Relaxed surfaces of Ba5NbHf4N10 (P4/n)

Miller indices refer to the conventional cell with roughly a = 9.2 Å, c = 8.4 Å. A slab's termination, or an adsorbate's site, needn't be the most stable one. Unless it was free, the lattice is the bulk crystal's, which may come from another functional.

A (001) slab (20 Ba, 16 Hf, 40 N and 4 Nb atoms), relaxed in r2SCAN:
80
Lattice="9.2257 0 0 0 9.2257 0 0 0 29.9899" pbc="T T F"
Ba 6.919 6.919 7.674
Ba 8.695 1.349 7.758
Ba 5.143 3.264 7.758
Ba 1.349 5.143 7.758
Ba 3.264 8.695 7.758
N 6.051 0.449 8.197
N 7.788 4.164 8.197
N 4.164 6.051 8.197
N 0.449 7.788 8.197
N 2.306 2.306 8.338
Hf 6.007 0.452 10.153
Nb 2.306 2.306 10.155
Hf 7.832 4.161 10.153
Hf 4.161 6.007 10.153
Hf 0.452 7.832 10.153
N 1.391 0.479 10.828
N 4.134 1.391 10.828
N 0.479 3.222 10.828
N 3.222 4.134 10.828
N 6.919 2.306 10.873
N 6.004 5.095 10.918
N 8.744 6.004 10.918
N 2.306 6.919 10.873
N 5.095 7.835 10.918
N 7.835 8.744 10.918
Hf 8.775 1.389 11.539
Hf 5.064 3.224 11.539
Hf 1.389 5.064 11.539
Nb 6.919 6.919 11.536
Hf 3.224 8.775 11.539
N 6.919 6.919 13.384
N 8.79 1.41 13.525
N 5.049 3.202 13.525
N 1.41 5.049 13.525
N 3.202 8.79 13.525
Ba 5.985 0.488 13.7
Ba 2.306 2.306 13.731
Ba 7.853 4.125 13.7
Ba 4.125 5.985 13.7
Ba 0.488 7.853 13.7
Ba 8.738 1.373 16.29
Ba 5.1 3.24 16.29
Ba 1.373 5.1 16.29
Ba 6.919 6.919 16.259
Ba 3.24 8.738 16.29
N 6.023 0.436 16.465
N 7.815 4.177 16.465
N 4.177 6.023 16.465
N 0.436 7.815 16.465
N 2.306 2.306 16.606
Hf 6.002 0.451 18.451
Nb 2.306 2.306 18.454
Hf 7.837 4.162 18.451
Hf 4.162 6.002 18.451
Hf 0.451 7.837 18.451
N 1.391 0.482 19.072
N 4.131 1.391 19.072
N 6.919 2.306 19.117
N 0.482 3.222 19.072
N 3.222 4.131 19.072
N 2.306 6.919 19.117
N 6.004 5.092 19.162
N 8.747 6.004 19.162
N 5.092 7.835 19.162
N 7.835 8.747 19.162
Hf 8.774 1.394 19.837
Hf 5.065 3.219 19.837
Hf 1.394 5.065 19.837
Nb 6.919 6.919 19.835
Hf 3.219 8.774 19.837
N 6.919 6.919 21.652
N 8.776 1.438 21.793
N 5.062 3.175 21.793
N 1.438 5.062 21.793
N 3.175 8.776 21.793
Ba 5.962 0.53 22.232
Ba 7.877 4.082 22.232
Ba 4.082 5.962 22.232
Ba 0.53 7.877 22.232
Ba 2.306 2.306 22.316

A (001) slab with Ba2 beyond the crystal's formula (42 Ba, 32 Hf, 80 N and 8 Nb atoms), relaxed in r2SCAN:
162
Lattice="9.2257 0 0 0 18.4514 0 0 0 34.9958" pbc="T T F"
Ba 0.502 12.51 7.918
Ba 6.906 2.378 10.194
Ba 5.174 7.605 10.207
Ba 6.806 11.197 10.188
Ba 5.055 17.236 10.23
Ba 1.27 0.504 10.265
Ba 3.175 3.985 10.266
Ba 8.747 5.987 10.258
Ba 1.646 9.616 10.318
Ba 3.485 13.483 10.297
Ba 8.528 15.379 10.314
N 0.469 12.392 10.459
N 4.166 1.442 10.745
N 0.464 3.161 10.738
N 6.078 5.05 10.738
N 7.668 8.626 10.702
N 4.196 10.604 10.701
N 5.964 14.465 10.719
N 7.795 18.038 10.737
N 2.311 6.874 10.855
N 2.39 16.252 10.857
Hf 0.459 12.448 12.482
Hf 7.814 8.732 12.646
Hf 4.158 1.397 12.703
Hf 0.449 3.211 12.696
Hf 6.012 5.05 12.697
Nb 2.31 6.894 12.677
Hf 4.172 10.607 12.65
Hf 6.006 14.33 12.663
Nb 2.324 16.174 12.666
Hf 7.821 18.021 12.697
N 1.395 14.304 13.22
N 4.136 6.001 13.349
N 0.471 7.827 13.323
N 3.207 8.75 13.318
N 8.744 10.633 13.258
N 2.285 11.538 13.262
N 7.867 13.362 13.295
N 0.483 17.063 13.326
N 2.303 2.304 13.422
N 1.39 5.083 13.356
N 6.911 6.906 13.433
N 6.014 9.708 13.429
N 5.096 12.458 13.379
N 4.13 15.236 13.378
N 6.931 16.152 13.421
N 3.229 17.98 13.399
N 5.997 0.483 13.466
N 8.742 1.388 13.468
N 5.095 3.219 13.465
N 7.836 4.123 13.464
Hf 5.055 7.84 14.044
Hf 1.371 9.694 13.984
Nb 6.938 11.547 13.968
Hf 3.209 13.384 14
Hf 8.796 15.214 14.007
Hf 1.387 0.444 14.075
Nb 6.918 2.301 14.081
Hf 3.223 4.162 14.067
Hf 8.776 5.998 14.062
Hf 5.066 17.062 14.082
N 6.962 11.564 15.817
N 6.918 2.295 15.929
N 8.799 6.037 16.045
N 5.031 7.836 16.028
N 1.384 9.712 15.97
N 3.182 13.38 15.99
N 8.815 15.209 15.995
N 1.4 0.409 16.062
N 3.2 4.187 16.051
N 5.057 17.023 16.07
Ba 4.126 1.365 16.224
Ba 0.487 3.237 16.217
Ba 5.982 5.104 16.209
Ba 2.298 6.941 16.229
Ba 7.843 8.749 16.181
Ba 4.129 10.609 16.174
Ba 0.486 12.473 16.189
Ba 5.987 14.323 16.205
Ba 7.863 17.936 16.234
Ba 2.31 16.133 16.257
Ba 6.916 11.544 18.739
Ba 1.382 0.477 18.814
Ba 6.928 2.285 18.767
Ba 3.243 4.122 18.787
Ba 8.738 5.989 18.778
Ba 5.1 7.861 18.772
Ba 1.363 9.741 18.761
Ba 3.238 13.354 18.791
Ba 8.74 15.204 18.807
Ba 5.097 17.068 18.822
N 6.026 5.039 18.945
N 7.826 8.817 18.934
N 4.169 10.654 18.925
N 4.194 1.39 18.967
N 0.426 3.189 18.951
N 0.411 12.468 19.001
N 6.044 14.297 19.006
N 7.842 17.965 19.025
N 2.308 6.931 19.067
N 2.264 16.113 19.178
Hf 0.45 3.228 20.934
Hf 6.003 5.064 20.929
Nb 2.308 6.925 20.915
Hf 7.838 8.782 20.921
Hf 4.16 10.615 20.914
Hf 4.171 1.386 20.952
Hf 0.429 12.463 20.988
Hf 6.016 14.294 20.996
Nb 2.288 16.13 21.027
Hf 7.855 17.983 21.012
N 1.39 5.103 21.532
N 4.131 6.007 21.531
N 0.483 7.838 21.528
N 3.228 8.743 21.53
N 2.314 2.32 21.562
N 5.09 3.225 21.647
N 7.836 4.142 21.64
N 6.923 6.922 21.574
N 5.997 9.697 21.597
N 2.294 11.525 21.574
N 5.096 12.441 21.618
N 4.13 15.219 21.617
N 3.212 17.969 21.566
N 6.019 0.476 21.678
N 8.754 1.399 21.673
N 8.743 10.614 21.67
N 1.358 14.315 21.701
N 6.94 16.139 21.734
N 0.482 17.044 21.737
N 7.831 13.373 21.776
Hf 1.412 0.494 22.35
Nb 6.916 2.332 22.319
Hf 3.213 4.176 22.299
Hf 8.777 6.015 22.3
Hf 5.068 7.829 22.292
Hf 1.405 9.656 22.299
Nb 6.901 11.504 22.329
Hf 3.22 13.347 22.333
Hf 5.053 17.07 22.345
Hf 8.767 15.229 22.514
N 6.915 2.352 24.141
N 6.836 11.425 24.139
N 1.557 0.6 24.294
N 3.148 4.175 24.258
N 8.762 6.065 24.258
N 5.06 7.783 24.251
N 1.431 9.64 24.259
N 3.261 13.212 24.277
N 5.03 17.073 24.295
N 8.756 15.285 24.537
Ba 0.479 3.239 24.738
Ba 6.051 5.241 24.73
Ba 7.956 8.722 24.731
Ba 0.697 12.299 24.681
Ba 5.741 14.194 24.699
Ba 7.579 18.061 24.678
Ba 4.052 1.621 24.788
Ba 2.32 6.848 24.802
Ba 4.171 10.441 24.766
Ba 2.42 16.48 24.808
Ba 8.724 15.167 27.078

A (001) slab with Ba5Hf4N8Nb beyond the crystal's formula (40 Ba, 32 Hf, 78 N and 8 Nb atoms), relaxed in r2SCAN:
158
Lattice="9.2257 0 0 0 18.4514 0 0 0 29.9899" pbc="T T F"
Ba 6.716 11.06 7.482
Ba 1.796 9.541 7.619
Ba 8.402 15.409 7.612
Ba 6.908 2.415 7.655
Ba 3.136 3.943 7.726
Ba 5.194 7.466 7.682
Ba 3.545 13.567 7.651
Ba 5.005 17.329 7.715
Ba 1.221 0.472 7.761
Ba 8.791 5.991 7.755
N 4.181 1.462 8.23
N 0.464 3.166 8.22
N 6.105 5.023 8.23
N 7.662 8.648 8.162
N 4.162 10.669 8.157
N 5.968 14.434 8.178
N 7.802 18.001 8.204
N 2.32 6.902 8.325
N 2.383 16.212 8.324
Hf 7.818 8.748 10.115
Hf 4.161 10.629 10.123
Hf 6.009 14.317 10.137
Nb 2.317 16.156 10.139
Hf 4.16 1.405 10.19
Hf 0.45 3.211 10.181
Hf 6.024 5.043 10.191
Nb 2.316 6.905 10.154
Hf 0.447 12.438 10.233
Hf 7.819 18.007 10.169
N 1.394 5.089 10.827
N 4.143 6.005 10.821
N 0.475 7.824 10.789
N 3.211 8.754 10.78
N 2.289 11.534 10.845
N 1.391 14.298 10.778
N 4.137 15.228 10.834
N 0.481 17.065 10.802
N 3.225 17.973 10.841
N 5.998 0.48 10.938
N 8.744 1.382 10.935
N 2.305 2.309 10.904
N 6.921 6.918 10.891
N 6.001 9.718 10.869
N 8.742 10.622 10.864
N 5.088 12.46 10.873
N 7.852 13.359 10.872
N 6.926 16.147 10.886
N 5.098 3.221 10.962
N 7.842 4.124 10.96
Hf 1.39 0.441 11.548
Hf 8.782 6.004 11.543
Hf 5.059 7.847 11.512
Hf 1.38 9.67 11.498
Nb 6.915 11.539 11.488
Hf 3.221 13.389 11.514
Hf 8.789 15.227 11.507
Hf 5.062 17.059 11.547
Nb 6.921 2.297 11.564
Hf 3.225 4.167 11.551
N 6.916 11.539 13.338
N 6.922 2.29 13.411
N 1.408 0.416 13.535
N 3.201 4.188 13.536
N 8.8 6.039 13.528
N 5.042 7.838 13.499
N 1.401 9.664 13.487
N 3.201 13.397 13.505
N 8.807 15.24 13.494
N 5.05 17.032 13.535
Ba 4.123 1.364 13.722
Ba 0.489 3.237 13.712
Ba 5.985 5.108 13.703
Ba 2.306 6.933 13.737
Ba 7.849 8.751 13.682
Ba 4.119 10.606 13.686
Ba 0.489 12.465 13.734
Ba 5.984 14.322 13.694
Ba 2.316 16.137 13.747
Ba 7.859 17.95 13.718
Ba 6.91 11.54 16.243
Ba 1.377 0.475 16.308
Ba 6.92 2.292 16.253
Ba 3.241 4.118 16.287
Ba 8.737 5.989 16.277
Ba 5.103 7.862 16.268
Ba 1.367 9.728 16.272
Ba 3.242 13.355 16.296
Ba 8.737 15.212 16.256
Ba 5.106 17.071 16.304
N 4.184 1.388 16.491
N 0.426 3.186 16.462
N 6.024 5.038 16.453
N 7.817 8.81 16.455
N 4.176 10.645 16.455
N 0.419 12.437 16.496
N 6.025 14.28 16.485
N 7.825 18.013 16.503
N 2.304 6.935 16.579
N 2.31 16.139 16.652
Hf 0.443 3.222 18.447
Hf 6 5.058 18.439
Nb 2.305 6.929 18.426
Hf 7.836 8.784 18.442
Hf 4.164 10.618 18.443
Hf 4.166 1.378 18.478
Hf 0.436 12.45 18.483
Hf 6.005 14.288 18.476
Nb 2.31 16.138 18.502
Hf 7.846 18.007 18.492
N 1.383 5.102 19.03
N 4.127 6.004 19.028
N 2.305 2.308 19.099
N 6.921 6.917 19.086
N 0.482 7.843 19.055
N 3.227 8.746 19.052
N 6 9.704 19.149
N 2.3 11.53 19.103
N 1.374 14.318 19.118
N 4.138 15.217 19.116
N 6.937 16.144 19.145
N 0.484 17.055 19.126
N 3.225 17.959 19.12
N 6.014 0.471 19.209
N 8.751 1.402 19.201
N 5.082 3.221 19.169
N 7.831 4.136 19.163
N 8.744 10.612 19.188
N 5.089 12.449 19.156
N 7.835 13.379 19.212
Nb 6.909 2.321 19.836
Hf 3.202 4.183 19.799
Hf 8.776 6.015 19.809
Hf 5.066 7.82 19.8
Hf 1.406 9.67 19.821
Hf 8.779 15.239 19.757
Hf 1.408 0.478 19.875
Nb 6.909 11.521 19.851
Hf 3.217 13.36 19.853
Hf 5.065 17.048 19.867
N 6.906 2.324 21.665
N 6.843 11.465 21.666
N 1.564 0.578 21.828
N 3.121 4.202 21.76
N 8.761 6.06 21.77
N 5.044 7.764 21.76
N 1.424 9.676 21.786
N 3.258 13.243 21.811
N 5.064 17.008 21.833
Ba 0.435 3.235 22.235
Ba 8.005 8.754 22.229
Ba 4.031 1.759 22.308
Ba 6.09 5.283 22.264
Ba 2.318 6.811 22.335
Ba 4.221 10.348 22.275
Ba 5.681 14.11 22.339
Ba 0.823 12.269 22.378
Ba 7.429 18.136 22.371
Ba 2.509 16.617 22.508
